Relaxed structures: Pm-3m YPd3(111) on P63/mmc Hf(0001)

4 cells of YPd3(111) on 13 of Hf(0001), with [1-10] along [7-5-20]; the film is strained by −0.6% and −0.6% in the plane and +0.6% along its normal. The learned potential PET-MAD placed the film on the substrate, for up to three pairs of terminations. DFT then relaxed up to 6 Å on each side of the interface, with the rest of the substrate held and the rest of the film rigid, and the same atoms of each slab alone.

The interface (65 Hf, 60 Pd and 20 Y atoms), relaxed in r2SCAN+rVV10:
145
Lattice="-3.1827 11.0253 0 -7.9568 -8.269 0 0 0 35.84" pbc="T T F"
Hf -7.96 -4.594 6.885
Hf -4.778 -4.594 6.885
Hf -9.552 -1.838 6.885
Hf -6.369 -1.838 6.885
Hf -3.186 -1.838 6.885
Hf -7.96 0.919 6.885
Hf -4.778 0.919 6.885
Hf -1.595 0.919 6.885
Hf -9.552 3.675 6.885
Hf -6.369 3.675 6.885
Hf -3.186 3.675 6.885
Hf -4.778 6.431 6.885
Hf -3.186 9.188 6.885
Hf -7.957 -6.433 9.306
Hf -6.366 -3.676 9.306
Hf -7.957 -0.92 9.306
Hf -4.775 -0.92 9.306
Hf -1.592 -0.92 9.306
Hf -9.549 1.836 9.306
Hf -6.366 1.836 9.306
Hf -3.183 1.836 9.306
Hf -7.957 4.593 9.306
Hf -4.775 4.593 9.306
Hf -1.592 4.593 9.306
Hf -6.366 7.349 9.306
Hf -3.183 7.349 9.306
Hf -7.957 -4.594 11.868
Hf -4.774 -4.594 11.868
Hf -9.548 -1.837 11.868
Hf -6.365 -1.837 11.868
Hf -3.183 -1.838 11.868
Hf -7.957 0.919 11.868
Hf -4.774 0.919 11.868
Hf -1.591 0.919 11.868
Hf -9.548 3.675 11.868
Hf -6.365 3.675 11.868
Hf -3.183 3.675 11.868
Hf -4.774 6.431 11.868
Hf -3.183 9.188 11.868
Hf -7.929 -6.413 14.391
Hf -6.379 -3.659 14.401
Hf -7.944 -0.896 14.406
Hf -4.777 -0.932 14.394
Hf -1.609 -0.899 14.392
Hf -9.544 1.82 14.402
Hf -6.373 1.831 14.404
Hf -3.174 1.873 14.385
Hf -7.937 4.58 14.384
Hf -4.766 4.599 14.443
Hf -1.58 4.594 14.409
Hf -6.369 7.364 14.402
Hf -3.221 7.357 14.383
Hf -9.571 -1.754 16.744
Hf -4.837 -4.628 16.768
Hf -4.704 0.886 16.751
Hf -1.54 0.945 16.812
Hf -9.538 3.645 16.808
Hf -3.218 9.216 16.825
Hf -7.911 -4.582 16.911
Hf -6.367 -1.825 16.906
Hf -3.19 -1.787 16.899
Hf -7.98 0.902 16.934
Hf -6.367 3.65 16.876
Hf -3.157 3.683 16.902
Hf -4.808 6.431 16.889
Pd -5.889 -6.016 19.089
Pd -10.179 0.027 19.114
Pd -2.838 0.754 19.12
Pd -6.64 -3.341 19.198
Pd -4.767 -1.26 19.177
Pd -7.474 -0.667 19.202
Pd -8.299 2.371 19.18
Pd -0.905 2.714 19.203
Pd -4.93 8.974 19.175
Pd -3.574 3.479 19.435
Pd -6.319 4.347 19.36
Pd -4.189 6.302 19.389
Y -7.894 -8.182 19.642
Y -3.827 -3.964 19.623
Y -9.444 -2.78 19.629
Y -5.609 1.513 19.623
Y -7.099 -4.965 21.723
Y -3.115 -0.829 21.721
Y -8.678 0.563 21.727
Pd -5.119 -2.866 21.763
Pd -7.851 -2.203 21.767
Pd -5.916 -0.162 21.764
Pd -1.158 1.242 21.784
Pd -3.919 1.906 21.804
Pd -6.73 2.658 21.789
Pd -9.46 3.333 21.776
Pd -1.925 3.953 21.804
Y -4.708 4.698 21.812
Pd -7.513 5.394 21.794
Pd -2.681 6.765 21.805
Pd -5.455 7.463 21.794
Pd -3.499 9.48 21.774
Pd -7.489 -6.565 24.141
Pd -5.5 -4.498 24.141
Pd -8.285 -3.809 24.141
Pd -3.51 -2.431 24.141
Y -6.295 -1.742 24.141
Pd -9.08 -1.053 24.141
Pd -1.521 -0.364 24.141
Pd -4.306 0.325 24.141
Pd -7.091 1.014 24.141
Pd -9.876 1.704 24.141
Y -2.317 2.393 24.141
Pd -5.102 3.082 24.141
Y -7.887 3.771 24.141
Pd -3.113 5.149 24.141
Pd -5.897 5.838 24.141
Y -3.908 7.905 24.141
Y -7.89 -8.17 26.485
Pd -5.908 -6.094 26.51
Pd -8.671 -5.408 26.511
Y -3.912 -4.036 26.485
Pd -6.699 -3.359 26.51
Y -9.481 -2.658 26.485
Pd -1.929 -1.96 26.51
Pd -4.692 -1.274 26.511
Pd -7.499 -0.582 26.51
Pd -10.262 0.104 26.511
Pd -2.721 0.775 26.51
Y -5.503 1.477 26.485
Pd -8.29 2.153 26.51
Pd -3.521 3.553 26.51
Pd -6.284 4.239 26.511
Pd -4.312 6.288 26.51
Pd -5.104 -2.884 28.797
Pd -7.891 -2.196 28.797
Pd -5.898 -0.129 28.797
Pd -1.125 1.25 28.797
Pd -3.913 1.938 28.797
Pd -6.695 2.628 28.797
Pd -9.483 3.316 28.797
Pd -1.92 4.006 28.797
Pd -7.49 5.384 28.797
Pd -2.717 6.763 28.797
Pd -5.504 7.451 28.797
Pd -3.511 9.518 28.797
Y -7.089 -4.949 28.927
Y -3.111 -0.814 28.927
Y -8.681 0.564 28.927
Y -4.702 4.699 28.927

The strained slab of Pm-3m YPd3(111) alone (60 Pd and 20 Y atoms), relaxed in r2SCAN+rVV10:
80
Lattice="-3.1827 11.0253 0 -7.9568 -8.269 0 0 0 23.04" pbc="T T F"
Y -9.47 -2.677 6.768
Y -5.492 1.458 6.768
Y -11.062 2.836 6.768
Y -7.083 6.97 6.768
Pd -8.685 -5.434 6.859
Pd -6.681 -3.347 6.859
Pd -4.706 -1.3 6.859
Pd -7.474 -0.615 6.859
Pd -10.276 0.078 6.859
Pd -2.703 0.788 6.859
Pd -8.273 2.166 6.859
Pd -3.495 3.52 6.859
Pd -6.298 4.213 6.859
Pd -9.065 4.898 6.859
Pd -4.294 6.3 6.859
Pd -5.087 9.033 6.859
Y -7.082 -4.968 9.168
Pd -5.082 -2.913 9.156
Pd -7.893 -2.217 9.156
Y -3.104 -0.834 9.168
Pd -5.887 -0.136 9.158
Y -8.674 0.544 9.168
Pd -1.104 1.222 9.156
Pd -3.915 1.918 9.156
Pd -6.673 2.6 9.156
Pd -9.485 3.296 9.156
Pd -1.908 3.999 9.158
Y -4.695 4.679 9.168
Pd -7.478 5.377 9.158
Pd -2.695 6.735 9.156
Pd -5.506 7.43 9.156
Pd -3.5 9.512 9.158
Pd -7.48 -6.576 11.522
Pd -5.491 -4.509 11.522
Pd -8.276 -3.82 11.522
Pd -3.502 -2.442 11.522
Y -6.286 -1.753 11.522
Pd -9.071 -1.063 11.522
Pd -1.512 -0.374 11.522
Pd -4.297 0.315 11.522
Pd -7.082 1.004 11.522
Pd -9.867 1.693 11.522
Y -2.308 2.382 11.522
Pd -5.093 3.071 11.522
Y -7.878 3.76 11.522
Pd -3.104 5.138 11.522
Pd -5.888 5.827 11.522
Y -3.899 7.894 11.522
Y -7.881 -8.181 13.866
Pd -5.899 -6.105 13.89
Pd -8.662 -5.419 13.891
Y -3.902 -4.046 13.866
Pd -6.69 -3.37 13.89
Y -9.472 -2.668 13.866
Pd -1.92 -1.97 13.89
Pd -4.683 -1.285 13.891
Pd -7.49 -0.592 13.89
Pd -10.253 0.093 13.891
Pd -2.712 0.764 13.89
Y -5.494 1.466 13.866
Pd -8.281 2.142 13.89
Pd -3.512 3.542 13.89
Pd -6.275 4.228 13.891
Pd -4.303 6.277 13.89
Pd -5.095 -2.895 16.178
Pd -7.882 -2.207 16.177
Pd -5.889 -0.139 16.178
Pd -1.117 1.24 16.178
Pd -3.904 1.928 16.177
Pd -6.686 2.618 16.178
Pd -9.474 3.306 16.177
Pd -1.911 3.995 16.178
Pd -7.481 5.373 16.178
Pd -2.708 6.752 16.178
Pd -5.495 7.44 16.177
Pd -3.502 9.508 16.178
Y -7.08 -4.959 16.308
Y -3.102 -0.825 16.308
Y -8.671 0.553 16.308
Y -4.693 4.688 16.308
